Relaxed point defects in ScAsO4 (I41/amd)

Each is one defect in a periodic cell, named by the atoms that it adds and removes. Nearby atoms may have rearranged, and its site needn't be the most stable one. Unless it was free, the lattice is the bulk crystal's, which may come from another functional.

O in place of one Sc atom (As12O49Sc11, charge +1, atomic moments summing to 1.7 μB), loosely relaxed in r2SCAN:
72
Lattice="-6.7255 6.7255 0 -3.3627 3.3627 -9.1785 -10.0882 -3.3627 3.0595" pbc="T T T"
As -6.772 5.049 -8.395
Sc -10.076 8.45 -8.417
O -10.204 6.331 -8.042
O -6.795 6.295 -7.254
O -6.783 3.808 -7.237
Sc -13.431 8.445 -6.98
As -10.229 5.116 -6.9
O -11.363 1.669 -6.466
O -8.824 1.658 -6.48
O -11.315 8.418 -6.496
O -8.812 8.404 -6.499
O -18.107 5.005 -5.779
O -15.553 5.02 -5.749
O -9.033 5.045 -5.729
O -11.441 5.376 -5.51
As -10.089 1.686 -5.355
As -3.333 1.691 -5.361
Sc -6.733 5.04 -5.35
O -12.88 5.617 -5.34
O -13.181 7.032 -5.201
O -13.475 0.419 -4.962
O -6.719 2.738 -4.99
O -13.483 2.965 -4.958
O -10.101 0.414 -4.243
O -10.122 2.95 -4.229
O -3.376 2.942 -4.227
O -10.028 7.177 -4.204
Sc -16.791 5.034 -3.855
As -6.654 1.545 -3.817
As -13.485 1.696 -3.844
Sc -10.039 5.063 -3.735
O -7.964 4.975 -3.47
O -5.481 4.979 -3.454
O -14.79 5.146 -3.225
O -12.048 5.103 -3.074
O -7.965 1.486 -2.786
O -5.433 1.562 -2.681
O -14.747 1.667 -2.711
O -12.224 1.671 -2.716
Sc -10.138 1.643 -2.33
Sc -3.319 1.688 -2.296
As -6.724 5.01 -2.308
As -13.483 5.033 -2.212
O -10.155 -0.445 -1.873
O -16.874 3.744 -1.875
O -10.013 3.761 -1.854
O -9.986 6.307 -1.887
O -6.757 3.731 -1.215
O -6.731 6.28 -1.197
O -6.755 -0.442 -1.052
O -13.478 3.749 -1.118
Sc -6.765 1.649 -0.768
Sc -13.467 1.661 -0.768
As -16.834 5.009 -0.76
As -10.08 5.049 -0.763
O -8.85 1.646 -0.486
O -11.378 1.629 -0.413
O -4.678 1.65 -0.321
O -2.14 1.688 -0.331
O -8.828 -1.758 0.341
O -11.368 5.13 0.326
O -11.343 -1.696 0.393
O -8.823 5.152 0.36
As -10.093 1.653 0.684
Sc -13.478 4.997 0.804
O -13.474 0.399 1.168
O -13.469 2.915 1.178
O -6.924 0.439 1.252
O -10.045 3.085 1.537
O -9.939 0.354 1.71
Sc -10.109 -1.657 2.323
As -13.45 1.653 2.307

O in place of one Sc atom (As12O49Sc11, charge +3), loosely relaxed in r2SCAN:
72
Lattice="-6.7255 6.7255 0 -3.3627 3.3627 -9.1785 -10.0882 -3.3627 3.0595" pbc="T T T"
As -6.774 5.043 -8.4
Sc -10.07 8.437 -8.418
O -10.185 6.332 -8.046
O -13.381 6.398 -7.574
O -6.797 6.293 -7.262
O -6.785 3.8 -7.247
Sc -13.435 8.447 -6.971
As -10.21 5.116 -6.908
O -11.376 1.679 -6.453
O -8.827 1.661 -6.481
O -11.314 8.418 -6.503
O -8.808 8.399 -6.492
O -18.092 5.008 -5.78
O -15.529 5.003 -5.75
O -9.026 5.039 -5.726
O -11.422 5.405 -5.524
As -10.088 1.687 -5.354
As -3.336 1.69 -5.361
Sc -6.747 5.027 -5.353
O -12.859 5.648 -5.332
O -13.163 7.053 -5.183
O -13.477 0.417 -4.955
O -6.723 2.75 -4.992
O -13.519 2.976 -4.966
O -10.091 0.402 -4.253
O -10.116 2.947 -4.227
O -3.377 2.948 -4.233
O -10.032 7.18 -4.197
Sc -16.802 5.025 -3.86
As -6.655 1.574 -3.803
As -13.492 1.706 -3.849
Sc -10.04 5.059 -3.739
O -7.969 4.981 -3.461
O -5.477 4.98 -3.449
O -14.825 5.198 -3.199
O -12.089 5.097 -3.128
O -7.967 1.49 -2.78
O -5.432 1.582 -2.674
O -14.752 1.674 -2.713
O -12.22 1.675 -2.73
Sc -10.125 1.654 -2.342
Sc -3.331 1.687 -2.289
As -6.725 5.011 -2.307
As -13.495 5.052 -2.217
O -16.871 3.742 -1.884
O -10.049 3.762 -1.873
O -10.024 6.305 -1.872
O -10.162 -0.43 -1.849
O -6.751 3.737 -1.209
O -6.732 6.281 -1.192
O -13.476 3.75 -1.137
O -6.726 -0.441 -1.043
Sc -13.473 1.659 -0.773
Sc -6.758 1.656 -0.768
As -16.841 4.998 -0.762
As -10.091 5.035 -0.763
O -8.851 1.674 -0.493
O -11.38 1.653 -0.4
O -4.677 1.654 -0.326
O -2.139 1.666 -0.334
O -8.815 -1.771 0.322
O -11.363 5.071 0.348
O -11.347 -1.716 0.391
O -8.823 5.109 0.351
As -10.082 1.638 0.684
Sc -13.468 5.016 0.815
O -13.451 0.403 1.169
O -6.933 0.439 1.249
O -13.471 2.928 1.186
O -9.925 0.306 1.667
Sc -10.12 -1.677 2.327
As -13.432 1.657 2.307

O in place of one Sc atom (As12O49Sc11, charge -1), loosely relaxed in r2SCAN:
72
Lattice="-6.7255 6.7255 0 -3.3627 3.3627 -9.1785 -10.0882 -3.3627 3.0595" pbc="T T T"
As -6.765 5.029 -8.409
Sc -10.105 8.457 -8.393
O -10.259 6.312 -7.932
O -13.323 6.338 -7.427
O -6.766 3.782 -7.267
O -6.863 6.28 -7.274
As -10.251 5.001 -6.892
Sc -13.437 8.328 -6.848
O -11.32 1.64 -6.515
O -8.818 1.71 -6.482
O -11.329 8.543 -6.491
O -8.835 8.466 -6.509
O -18.151 5.042 -5.784
O -15.599 4.949 -5.716
O -9.06 5.048 -5.71
O -11.484 4.794 -5.502
As -10.077 1.665 -5.358
As -3.352 1.721 -5.359
O -12.909 4.505 -5.375
Sc -6.78 5.066 -5.373
O -13.139 3.065 -5.211
O -13.472 0.655 -5.002
O -13.38 7.197 -4.995
O -6.726 3.028 -4.913
O -10.162 7.162 -4.262
O -10.101 0.409 -4.231
O -10.079 2.914 -4.207
O -3.342 2.985 -4.237
As -6.698 1.691 -3.867
Sc -16.742 5.03 -3.862
As -13.409 1.845 -3.818
Sc -10.088 5.052 -3.697
O -7.977 5.072 -3.433
O -5.471 5.08 -3.434
O -14.771 4.931 -3.25
O -12.007 5.031 -3.041
O -14.724 1.871 -2.78
O -7.965 1.669 -2.733
O -5.47 1.715 -2.689
O -12.176 1.771 -2.701
Sc -10.038 1.693 -2.285
Sc -3.39 1.703 -2.295
As -6.722 5.039 -2.296
As -13.459 5.043 -2.248
O -10.127 -0.409 -1.86
O -16.94 3.776 -1.937
O -9.922 3.805 -1.85
O -9.987 6.348 -1.841
O -6.74 3.782 -1.166
O -6.8 -0.418 -1.111
O -13.447 3.784 -1.092
O -6.749 6.286 -1.147
Sc -6.778 1.663 -0.832
As -16.851 5.016 -0.794
Sc -13.432 1.732 -0.7
As -10.06 5.069 -0.736
O -8.831 1.699 -0.443
O -11.356 1.774 -0.409
O -4.67 1.656 -0.346
O -2.124 1.764 -0.335
O -8.85 -1.872 0.305
O -11.397 -1.806 0.32
O -11.35 5.062 0.348
O -8.812 5.138 0.397
As -10.087 1.687 0.719
Sc -13.463 4.987 0.757
O -13.504 0.423 1.153
O -6.849 0.4 1.174
O -13.435 2.914 1.207
O -10.075 0.215 1.477
Sc -10.097 -1.692 2.164
As -13.458 1.644 2.338

O in place of one Sc atom (As12O49Sc11, charge -3), loosely relaxed in r2SCAN:
72
Lattice="-6.7255 6.7255 0 -3.3627 3.3627 -9.1785 -10.0882 -3.3627 3.0595" pbc="T T T"
As -6.725 5.011 -8.375
Sc -10.129 8.39 -8.399
O -10.047 6.286 -8.01
O -6.64 6.305 -7.283
O -6.726 3.767 -7.232
As -10.082 5.035 -6.855
Sc -13.472 8.262 -6.799
O -14.509 5.757 -6.746
O -11.336 1.679 -6.451
O -8.84 1.716 -6.452
O -8.842 8.326 -6.462
O -11.354 8.477 -6.466
O -15.493 4.913 -5.98
O -8.765 5.057 -5.782
O -18.046 4.938 -5.691
O -11.304 4.995 -5.731
As -10.088 1.664 -5.313
Sc -6.715 5.039 -5.329
As -10.103 8.393 -5.341
O -13.36 0.347 -4.875
O -13.491 2.885 -4.936
O -13.388 7.2 -4.924
O -6.78 3.017 -4.847
O -10.079 0.35 -4.255
O -10.053 2.896 -4.162
O -3.318 2.919 -4.212
O -10.14 7.136 -4.218
As -13.425 1.667 -3.809
As -6.725 1.692 -3.794
Sc -10.19 5.02 -3.844
Sc -16.815 5.02 -3.713
O -5.493 5.043 -3.414
O -8.031 5.124 -3.365
O -12.122 4.945 -3.262
O -14.862 5.086 -3.214
O -14.682 1.62 -2.659
O -7.99 1.645 -2.66
O -12.171 1.668 -2.656
O -5.479 1.732 -2.642
Sc -3.393 1.627 -2.266
As -13.469 5.027 -2.313
As -6.747 5.074 -2.273
Sc -10.07 1.675 -2.125
O -16.885 3.77 -1.863
O -10.201 6.3 -1.886
O -10.257 -0.444 -1.831
O -9.979 3.778 -1.813
O -13.458 3.77 -1.152
O -6.775 3.796 -1.157
O -6.686 -0.445 -1.147
O -6.576 6.312 -1.135
Sc -13.422 1.699 -0.787
As -10.117 -1.706 -0.712
Sc -6.825 1.646 -0.728
As -10.063 5.068 -0.73
O -8.883 1.517 -0.361
O -2.127 1.657 -0.353
O -4.633 1.686 -0.31
O -11.361 1.765 -0.279
O -8.791 -1.783 0.306
O -8.75 5.417 0.252
O -11.373 -1.825 0.404
O -11.328 5.027 0.397
Sc -6.722 -1.659 0.746
As -10.114 1.742 0.937
O -13.559 0.396 1.112
O -6.696 0.415 1.173
O -13.586 2.944 1.181
O -9.469 3.269 1.34
O -10 0.214 1.619
As -13.573 1.643 2.233
Sc -10.082 -1.61 2.384

O in place of one Sc atom (As12O49Sc11, charge -5), loosely relaxed in r2SCAN:
72
Lattice="-6.7255 6.7255 0 -3.3627 3.3627 -9.1785 -10.0882 -3.3627 3.0595" pbc="T T T"
Sc -10.224 8.408 -8.502
As -6.756 5.041 -8.444
O -10.167 6.297 -8.115
O -13.281 6.396 -7.567
O -6.785 3.805 -7.3
O -6.711 6.323 -7.348
As -10.097 5.043 -6.965
Sc -13.488 8.367 -7.012
O -8.83 8.407 -6.554
O -11.399 1.695 -6.496
O -8.901 1.815 -6.545
O -11.371 8.45 -6.509
O -18.208 5.042 -5.852
O -11.356 4.958 -5.885
O -8.798 5.132 -5.895
O -15.641 5.064 -5.783
As -10.123 1.736 -5.386
As -3.348 1.727 -5.425
Sc -6.779 5.072 -5.357
O -13.674 7.316 -5.182
O -13.502 0.378 -4.968
O -13.458 2.915 -4.937
O -6.74 3.077 -4.85
O -10.112 0.461 -4.281
O -3.373 2.956 -4.261
O -10.092 7.185 -4.309
O -10.133 2.981 -4.226
As -13.493 1.659 -3.851
As -6.763 1.655 -3.923
Sc -16.608 5.071 -3.864
Sc -10.483 5.139 -3.928
O -12.402 5.735 -3.7
O -8.071 5.092 -3.488
O -5.523 5.131 -3.436
O -14.788 5.014 -3.111
O -5.487 1.687 -2.782
O -14.756 1.622 -2.716
O -12.24 1.589 -2.711
O -7.986 1.576 -2.733
As -13.221 5.016 -2.382
As -6.827 5.056 -2.352
Sc -3.396 1.627 -2.346
Sc -10.114 1.775 -2.266
O -11.467 4.234 -2.173
O -10.226 -0.393 -1.919
O -16.909 3.792 -1.913
O -10.064 6.279 -1.934
O -9.336 3.54 -1.526
O -6.68 3.776 -1.257
O -6.578 -0.475 -1.161
O -13.644 3.77 -1.165
O -6.803 6.319 -1.218
As -10.186 4.884 -0.914
As -10.125 -1.66 -0.809
Sc -6.783 1.605 -0.849
Sc -13.484 1.75 -0.778
O -4.646 1.706 -0.404
O -2.142 1.672 -0.398
O -11.345 1.768 -0.403
O -8.82 1.325 -0.347
O -11.403 -1.736 0.3
O -8.877 -1.669 0.329
O -8.932 5.257 0.305
O -11.365 4.978 0.353
Sc -13.465 5.033 0.645
As -10.084 1.633 0.758
O -13.5 0.422 1.118
O -6.656 0.419 1.082
O -13.493 2.944 1.159
O -10.295 0.309 1.729
Sc -10.13 -1.612 2.306
As -13.52 1.668 2.285

O in place of one Sc atom (As12O49Sc11, charge -2, atomic moments summing to 0.9 μB), loosely relaxed in r2SCAN:
72
Lattice="-6.7255 6.7255 0 -3.3627 3.3627 -9.1785 -10.0882 -3.3627 3.0595" pbc="T T T"
As -6.725 5.039 -8.381
Sc -10.147 8.395 -8.405
O -10.097 6.293 -8.026
O -13.116 6.508 -7.653
O -6.714 3.781 -7.26
O -6.71 6.302 -7.255
As -10.085 5.046 -6.866
Sc -13.43 8.361 -6.841
O -11.321 1.673 -6.476
O -8.811 1.672 -6.475
O -8.839 8.347 -6.464
O -11.338 8.465 -6.479
O -14.461 5.215 -6.074
O -8.767 5.056 -5.795
O -15.708 4.871 -5.69
O -18.117 4.982 -5.716
O -11.301 5.007 -5.733
As -10.069 1.658 -5.345
As -3.369 1.68 -5.342
Sc -6.72 5.05 -5.333
O -13.479 2.894 -4.967
O -13.395 7.218 -4.999
O -13.392 0.359 -4.903
O -6.722 3.022 -4.889
O -10.081 0.366 -4.254
O -10.044 2.9 -4.202
O -3.328 2.937 -4.216
O -10.116 7.15 -4.219
Sc -10.189 5.03 -3.879
As -13.435 1.678 -3.836
As -6.707 1.689 -3.844
Sc -16.827 5.023 -3.68
O -8.011 5.095 -3.405
O -5.459 5.076 -3.387
O -12.108 4.964 -3.245
O -14.858 5.077 -3.214
O -14.68 1.649 -2.671
O -12.178 1.676 -2.684
O -7.97 1.657 -2.712
O -5.464 1.711 -2.682
Sc -3.379 1.631 -2.28
Sc -10.063 1.684 -2.262
As -13.467 5.03 -2.314
As -6.751 5.077 -2.288
O -10.124 6.31 -1.896
O -10.229 -0.424 -1.83
O -16.878 3.782 -1.84
O -9.992 3.767 -1.837
O -6.699 -0.434 -1.155
O -6.756 3.798 -1.176
O -13.47 3.782 -1.136
O -6.655 6.323 -1.149
Sc -13.415 1.707 -0.814
Sc -6.743 1.659 -0.778
As -10.082 5.06 -0.762
As -10.115 -1.685 -0.705
O -8.82 1.569 -0.455
O -11.343 1.745 -0.327
O -4.619 1.704 -0.334
O -2.115 1.692 -0.345
O -8.807 -1.725 0.345
O -8.797 5.267 0.306
O -11.371 -1.757 0.412
O -11.345 5.066 0.357
Sc -6.714 -1.633 0.733
As -10.023 1.704 0.758
O -13.502 0.407 1.135
O -6.692 0.431 1.157
O -13.431 2.955 1.222
O -10.025 0.315 1.67
As -13.632 1.652 2.233
Sc -10.075 -1.615 2.374

O in place of one Sc atom (As12O49Sc11, charge -4, atomic moments summing to 0.9 μB), loosely relaxed in r2SCAN:
72
Lattice="-6.7255 6.7255 0 -3.3627 3.3627 -9.1785 -10.0882 -3.3627 3.0595" pbc="T T T"
Sc -10.205 8.411 -8.498
As -6.754 5.033 -8.441
O -10.144 6.291 -8.098
O -13.325 6.406 -7.555
O -6.778 3.789 -7.305
O -6.737 6.306 -7.332
Sc -13.467 8.354 -6.98
As -10.099 5.042 -6.947
O -8.822 8.399 -6.553
O -11.37 1.697 -6.509
O -8.859 1.719 -6.517
O -11.356 8.451 -6.522
O -18.201 5.022 -5.854
O -8.806 5.1 -5.86
O -11.342 4.999 -5.84
O -15.644 5.068 -5.776
As -10.109 1.716 -5.384
As -3.344 1.725 -5.427
Sc -6.764 5.057 -5.37
O -13.505 7.224 -5.086
O -13.474 0.382 -4.966
O -13.441 2.923 -4.942
O -6.78 3.016 -4.926
O -10.13 0.451 -4.264
O -3.366 2.959 -4.27
O -10.089 7.188 -4.305
O -10.104 2.968 -4.238
Sc -10.335 5.123 -3.962
As -13.473 1.669 -3.854
As -6.739 1.671 -3.898
Sc -16.686 5.054 -3.889
O -12.401 5.786 -3.67
O -8.069 5.074 -3.493
O -5.533 5.063 -3.44
O -14.823 5.018 -3.163
O -14.743 1.622 -2.723
O -12.224 1.622 -2.703
O -7.984 1.588 -2.739
O -5.482 1.749 -2.75
As -13.329 5.027 -2.365
Sc -10.097 1.695 -2.277
Sc -3.381 1.659 -2.339
O -11.568 4.391 -2.325
As -6.831 5.055 -2.347
O -10.22 -0.416 -1.91
O -16.905 3.772 -1.903
O -10.021 6.301 -1.943
O -9.513 3.575 -1.613
O -6.651 -0.458 -1.163
O -13.661 3.772 -1.166
O -6.771 3.784 -1.233
O -6.788 6.323 -1.224
As -10.173 4.954 -0.893
Sc -6.778 1.623 -0.825
Sc -13.481 1.739 -0.784
As -16.853 5.044 -0.799
O -8.825 1.398 -0.362
O -4.642 1.684 -0.402
O -2.134 1.686 -0.387
O -11.357 1.752 -0.406
O -11.401 -1.736 0.31
O -8.876 -1.679 0.332
O -11.382 5.008 0.32
O -8.921 5.237 0.307
Sc -13.481 5.027 0.664
As -10.096 1.648 0.754
O -13.491 0.422 1.117
O -6.668 0.409 1.113
O -13.505 2.936 1.144
O -10.253 0.315 1.72
Sc -10.119 -1.602 2.315
As -13.51 1.67 2.28

O in place of one As atom (As11O49Sc12, charge +1), loosely relaxed in r2SCAN:
72
Lattice="-6.7255 6.7255 0 -3.3627 3.3627 -9.1785 -10.0882 -3.3627 3.0595" pbc="T T T"
As -6.682 5.018 -8.412
Sc -10.072 8.316 -8.348
O -10.072 6.268 -8.001
O -6.729 3.771 -7.275
O -6.64 6.28 -7.288
O -13.428 6.226 -7.243
Sc -6.728 1.72 -6.875
As -10.085 5.031 -6.843
O -11.355 1.549 -6.479
O -8.836 1.698 -6.46
O -11.344 8.42 -6.476
O -8.841 8.376 -6.469
O -13.271 3.514 -6.343
O -18.06 5.021 -5.715
O -8.804 5.028 -5.738
O -15.547 5.068 -5.722
O -11.316 5.135 -5.696
As -10.111 1.648 -5.351
Sc -6.724 5.074 -5.382
As -3.371 1.679 -5.328
Sc -13.447 5.27 -5.216
O -13.461 7.272 -4.952
O -6.719 3.021 -4.904
O -13.464 0.781 -4.704
O -10.057 0.413 -4.196
O -10.166 2.921 -4.234
O -10.125 7.128 -4.221
O -3.335 2.883 -4.144
As -6.736 1.771 -3.78
Sc -16.816 5.032 -3.826
Sc -10.077 5.049 -3.804
O -13.479 1.707 -3.663
O -12.215 4.977 -3.418
O -14.691 5.061 -3.41
O -7.986 5.089 -3.363
O -5.478 5.088 -3.412
O -14.596 1.471 -2.679
O -12.364 1.526 -2.707
O -8.003 1.696 -2.67
O -5.479 1.668 -2.665
Sc -10.099 1.672 -2.366
Sc -3.362 1.648 -2.28
As -13.451 5.005 -2.253
As -6.718 5.019 -2.257
O -10.152 -0.42 -1.857
O -16.741 3.788 -1.939
O -10.065 3.76 -1.893
O -10.142 6.275 -1.871
O -6.705 3.738 -1.161
O -6.703 -0.452 -1.137
O -13.486 3.746 -1.145
O -6.678 6.217 -1.035
Sc -13.487 1.635 -0.781
As -16.821 5.013 -0.776
As -10.084 5.012 -0.754
Sc -6.694 1.644 -0.727
O -11.372 1.779 -0.477
O -2.076 1.616 -0.372
O -8.827 1.629 -0.327
O -4.604 1.659 -0.329
O -11.353 -1.919 0.331
O -8.851 -1.674 0.376
O -11.331 4.972 0.392
O -8.819 5.022 0.374
As -10.151 1.761 0.675
Sc -13.448 5.004 0.792
O -13.473 0.398 1.2
O -6.768 0.396 1.224
O -13.427 2.914 1.19
O -10.642 0.306 1.575
Sc -10.089 -1.82 2.225
As -13.44 1.661 2.321

O in place of one As atom (As11O49Sc12, charge +3, atomic moments summing to 1.7 μB), loosely relaxed in r2SCAN:
72
Lattice="-6.7255 6.7255 0 -3.3627 3.3627 -9.1785 -10.0882 -3.3627 3.0595" pbc="T T T"
As -6.661 5.038 -8.415
Sc -10.088 8.224 -8.369
O -10.065 6.228 -7.99
O -6.72 3.799 -7.27
O -6.662 6.288 -7.281
O -13.502 6.256 -7.208
Sc -6.75 1.769 -6.883
As -10.144 4.98 -6.852
O -8.877 1.724 -6.471
O -11.356 8.424 -6.499
O -8.862 8.441 -6.496
O -11.429 1.626 -6.441
O -13.475 3.535 -6.322
O -11.424 5.038 -5.753
O -18.064 5.012 -5.715
O -15.528 5.038 -5.721
O -8.892 4.988 -5.72
Sc -6.851 5.087 -5.378
As -10.139 1.666 -5.349
As -3.385 1.687 -5.348
Sc -13.479 5.367 -5.152
O -13.468 7.324 -4.962
O -6.695 3.059 -4.912
O -13.539 0.781 -4.643
O -10.052 0.415 -4.212
O -10.182 2.916 -4.202
O -3.367 2.934 -4.202
O -10.116 7.137 -4.242
As -6.693 1.815 -3.787
Sc -16.837 5.034 -3.822
Sc -10.107 5.042 -3.789
O -13.484 1.552 -3.544
O -14.703 5.014 -3.394
O -12.223 5.037 -3.419
O -8.003 5.063 -3.364
O -5.484 5.095 -3.414
O -14.596 1.536 -2.657
O -12.357 1.453 -2.7
O -7.954 1.71 -2.677
O -5.441 1.673 -2.678
Sc -9.983 1.679 -2.376
Sc -3.351 1.652 -2.292
As -6.727 4.982 -2.268
As -13.452 4.99 -2.246
O -16.85 3.787 -1.959
O -10.078 -0.404 -1.852
O -10.128 3.767 -1.889
O -10.105 6.292 -1.879
O -13.409 3.708 -1.167
O -6.674 3.706 -1.169
O -6.735 -0.475 -1.128
O -6.726 6.17 -1.028
As -16.812 5.008 -0.799
As -10.092 5.032 -0.76
Sc -6.642 1.621 -0.743
Sc -13.495 1.654 -0.649
O -2.025 1.647 -0.351
O -11.357 1.715 -0.433
O -4.565 1.663 -0.351
O -8.796 1.764 -0.372
O -11.337 -1.804 0.342
O -8.829 -1.849 0.331
O -11.336 5.008 0.392
O -8.833 4.983 0.374
As -10.1 1.909 0.638
Sc -13.439 5.005 0.786
O -13.391 0.403 1.208
O -6.815 0.373 1.189
O -13.443 2.917 1.215
O -10.064 0.237 1.523
Sc -10.082 -1.936 2.143
As -13.438 1.66 2.343

O in place of one As atom (As11O49Sc12, charge -1), loosely relaxed in r2SCAN:
72
Lattice="-6.7255 6.7255 0 -3.3627 3.3627 -9.1785 -10.0882 -3.3627 3.0595" pbc="T T T"
As -6.715 5.041 -8.42
Sc -10.081 8.338 -8.396
O -10.085 6.285 -7.984
O -6.711 3.778 -7.303
O -6.729 6.309 -7.313
O -13.42 6.315 -7.242
Sc -6.745 1.702 -6.872
As -10.084 5.01 -6.87
O -11.374 1.689 -6.481
O -8.85 1.707 -6.471
O -11.349 8.411 -6.501
O -8.848 8.432 -6.511
O -18.075 5.046 -5.761
O -15.554 5.021 -5.772
O -11.357 5.014 -5.756
O -8.827 5.008 -5.754
As -10.096 8.4 -5.365
As -10.12 1.679 -5.347
Sc -6.65 5.036 -5.348
Sc -13.458 5.088 -5.337
O -13.513 0.599 -5.023
O -13.498 2.762 -5.047
O -6.744 2.923 -4.946
O -13.463 7.147 -4.937
O -10.078 0.399 -4.256
O -10.092 7.113 -4.269
O -13.475 1.684 -4.19
O -10.104 2.94 -4.228
O -3.374 2.885 -4.2
Sc -16.816 5.04 -3.852
As -6.744 1.683 -3.806
Sc -10.078 5.024 -3.822
O -12.204 5.021 -3.45
O -14.703 5.009 -3.445
O -8.01 5.053 -3.366
O -5.474 5.047 -3.348
O -7.993 1.686 -2.681
O -5.472 1.671 -2.695
O -14.805 1.69 -2.565
O -12.089 1.652 -2.543
Sc -10.175 1.679 -2.271
Sc -3.379 1.699 -2.298
As -13.451 5.026 -2.305
As -6.74 5.037 -2.259
O -10.053 -0.434 -1.907
O -16.858 3.782 -1.916
O -10.086 3.799 -1.873
O -10.118 6.315 -1.889
O -6.726 -0.419 -1.2
Sc -13.44 1.669 -1.078
O -13.439 3.815 -1.14
O -6.744 3.773 -1.128
O -6.745 6.288 -1.107
Sc -6.738 1.662 -0.764
As -16.815 5.034 -0.795
As -10.087 5.06 -0.759
O -2.114 1.667 -0.395
O -11.347 1.661 -0.263
O -8.808 1.681 -0.307
O -4.635 1.661 -0.346
O -11.346 -1.69 0.341
O -8.837 -1.7 0.342
O -11.337 5.05 0.381
O -8.824 5.062 0.366
As -10.071 1.686 0.81
Sc -13.447 5.013 0.765
O -13.472 0.382 1.201
O -6.736 0.405 1.162
O -13.45 2.977 1.216
O -10.057 0.43 1.954
Sc -10.103 -1.687 2.196
As -13.454 1.674 2.264

O in place of one As atom (As11O49Sc12, charge -3), loosely relaxed in r2SCAN:
72
Lattice="-6.7255 6.7255 0 -3.3627 3.3627 -9.1785 -10.0882 -3.3627 3.0595" pbc="T T T"
As -6.681 5.026 -8.375
Sc -10.096 8.49 -8.385
O -10.048 6.334 -8.005
O -6.886 3.737 -7.303
O -13.407 6.349 -7.279
O -6.701 6.275 -7.231
As -10.052 5.065 -6.891
Sc -6.732 1.672 -6.834
O -11.303 1.634 -6.484
O -8.812 1.704 -6.467
O -8.816 8.401 -6.48
O -11.346 8.367 -6.44
O -4.718 4.501 -5.773
O -15.561 5.004 -5.761
O -11.301 5.085 -5.77
O -18.066 5.048 -5.737
O -8.806 5.059 -5.745
Sc -13.424 4.911 -5.395
As -10.076 1.679 -5.337
Sc -6.727 5.022 -5.304
As -10.064 8.394 -5.341
O -13.241 3.085 -5.127
O -6.795 2.934 -4.904
O -13.436 7.15 -4.937
O -13.709 0.438 -4.833
O -10.028 0.4 -4.246
O -3.296 2.879 -4.174
O -10.029 2.959 -4.245
O -10.065 7.116 -4.236
O -14.535 1.407 -4.087
As -6.733 1.659 -3.796
Sc -16.784 5.042 -3.817
Sc -10.077 5.043 -3.823
O -5.439 5.082 -3.462
O -14.705 5.062 -3.408
O -12.145 5.11 -3.398
O -7.963 5.102 -3.37
O -12.113 1.644 -2.663
O -7.967 1.648 -2.658
O -5.437 1.693 -2.699
Sc -10.259 1.687 -2.304
Sc -3.327 1.717 -2.261
As -13.428 5.046 -2.313
As -6.655 5.099 -2.281
O -10.087 -0.425 -1.857
O -16.795 3.788 -1.884
O -10.064 3.826 -1.912
O -10.088 6.34 -1.852
O -6.674 -0.423 -1.171
Sc -13.289 1.65 -1.182
O -13.475 3.778 -1.206
O -6.68 3.805 -1.189
O -6.654 6.326 -1.11
Sc -6.697 1.699 -0.779
As -10.086 5.056 -0.761
As -10.073 -1.686 -0.729
O -2.114 1.701 -0.377
O -8.764 1.791 -0.358
O -4.603 1.712 -0.317
O -11.326 1.804 -0.328
O -8.77 -1.674 0.325
O -11.347 -1.728 0.36
O -11.355 4.999 0.35
O -8.832 5.043 0.369
As -10.037 1.766 0.737
Sc -13.459 5.013 0.768
O -13.465 0.411 1.194
O -6.71 0.433 1.171
O -13.433 2.993 1.24
O -10.068 0.441 1.742
As -13.452 1.685 2.28
Sc -10.044 -1.518 2.616

O in place of one As atom (As11O49Sc12, charge -5), loosely relaxed in r2SCAN:
72
Lattice="-6.7255 6.7255 0 -3.3627 3.3627 -9.1785 -10.0882 -3.3627 3.0595" pbc="T T T"
Sc -10.031 8.501 -8.467
As -6.56 5.063 -8.29
O -10.016 6.29 -8.051
O -6.893 3.725 -7.266
O -13.485 6.334 -7.321
O -7.133 6.307 -7.249
Sc -6.722 1.681 -6.857
As -10.061 5.068 -6.899
O -11.32 1.676 -6.471
O -8.807 1.735 -6.452
O -11.371 8.29 -6.469
O -8.789 8.29 -6.394
Sc -13.44 1.74 -5.895
O -18.027 5.027 -5.776
O -11.317 5.211 -5.795
O -15.538 4.869 -5.745
O -8.875 4.973 -5.699
Sc -13.4 4.954 -5.367
As -10.105 8.375 -5.364
As -10.082 1.671 -5.33
Sc -6.809 5.043 -5.322
O -13.218 0.154 -4.853
O -6.696 2.929 -4.896
O -13.473 7.151 -4.94
O -12.926 3.252 -4.832
O -9.974 0.366 -4.276
O -14.981 1.952 -4.309
O -3.502 2.932 -4.286
O -10.014 2.935 -4.214
O -10.101 7.13 -4.215
As -6.711 1.654 -3.789
Sc -16.823 4.984 -3.813
Sc -10.099 5.044 -3.822
O -5.439 5.059 -3.515
O -14.699 5.044 -3.39
O -7.986 5.012 -3.412
O -12.12 5.288 -3.327
O -14.959 1.738 -2.894
O -12.047 1.59 -2.707
O -5.435 1.624 -2.672
O -7.954 1.655 -2.659
Sc -10.202 1.648 -2.276
As -13.423 5.062 -2.296
As -6.658 5.053 -2.341
Sc -3.319 1.708 -2.227
O -10.011 -0.441 -1.903
O -16.807 3.774 -1.878
O -10.101 3.801 -1.885
O -10.012 6.312 -1.877
Sc -13.335 1.655 -1.37
O -6.644 3.742 -1.268
O -13.367 3.776 -1.209
O -6.713 6.308 -1.242
O -6.718 -0.423 -1.135
As -10.087 5.057 -0.758
As -10.069 -1.682 -0.746
Sc -6.625 1.678 -0.742
O -2.081 1.717 -0.434
O -4.508 1.623 -0.311
O -11.337 1.669 -0.328
O -8.777 1.723 -0.319
O -8.732 -1.724 0.24
O -11.45 -1.619 0.163
O -11.366 5.043 0.343
O -8.835 5.044 0.365
As -10.065 1.664 0.779
Sc -13.482 5.011 0.795
O -13.483 0.406 1.159
O -6.725 0.408 1.197
O -13.355 3.008 1.302
O -10.047 0.395 1.869
As -13.41 1.65 2.273
